Relaxed surfaces of TlSbO3 (P-31c)

Miller indices refer to the conventional cell with roughly a = 5.3 Å, c = 14.2 Å. A slab's termination, or an adsorbate's site, needn't be the most stable one. Unless it was free, the lattice is the bulk crystal's, which may come from another functional.

A (0001) slab (12 O, 4 Sb and 4 Tl atoms), relaxed in r2SCAN+rVV10:
20
Lattice="5.3883 0 0 -2.6942 4.6664 0 0 0 26.7885" pbc="T T F"
Tl 0 3.111 7.351
O 3.724 0.228 8.836
O 1.029 1.327 8.836
O 3.329 3.112 8.836
Sb 0 0 9.938
Sb 2.694 1.555 9.934
O 1.659 0.238 11.04
O 4.352 1.318 11.04
O 2.071 3.11 11.04
Tl 0 3.111 12.53
Tl 2.694 1.555 14.258
O 0.623 1.556 15.749
O -1.658 3.349 15.749
O 1.035 4.428 15.749
Sb 0 0 16.85
Sb 0 3.111 16.854
O -0.635 1.555 17.953
O 1.665 3.339 17.953
O -1.03 4.439 17.953
Tl 2.694 1.555 19.437

A (0001) slab (24 O, 8 Sb and 8 Tl atoms), relaxed in r2SCAN+rVV10 with the first 22 atoms held:
40
Lattice="5.3883 0 0 -2.6942 4.6664 0 0 0 41.0348" pbc="T T F"
Tl 0 3.111 12.465
Tl 2.694 1.555 14.323
O 0.632 1.555 15.829
O -1.663 3.341 15.829
O 1.031 4.436 15.829
Sb 0 0 16.956
Sb 0 3.111 16.956
O -0.632 1.555 18.082
O 1.663 3.341 18.082
O -1.031 4.436 18.082
Tl 2.694 1.555 19.589
Tl 0 3.111 21.446
O 3.725 0.23 22.953
O 1.031 1.325 22.953
O 3.326 3.111 22.953
Sb 0 0 24.079
Sb 2.694 1.555 24.079
O 1.663 0.23 25.205
O 4.357 1.325 25.205
O 2.062 3.111 25.205
Tl 0 3.111 26.712
Tl 2.694 1.555 28.569
Tl 0 3.111 7.297
O 3.724 0.228 8.782
O 1.029 1.327 8.782
O 3.329 3.111 8.782
Sb 0 0 9.883
Sb 2.694 1.555 9.881
O 1.659 0.238 10.985
O 4.353 1.318 10.985
O 2.07 3.111 10.985
O 0.624 1.556 30.05
O -1.659 3.348 30.05
O 1.035 4.429 30.05
Sb 0 0 31.152
Sb 0 3.111 31.154
O -0.635 1.555 32.253
O 1.665 3.339 32.253
O -1.03 4.439 32.253
Tl 2.694 1.555 33.737
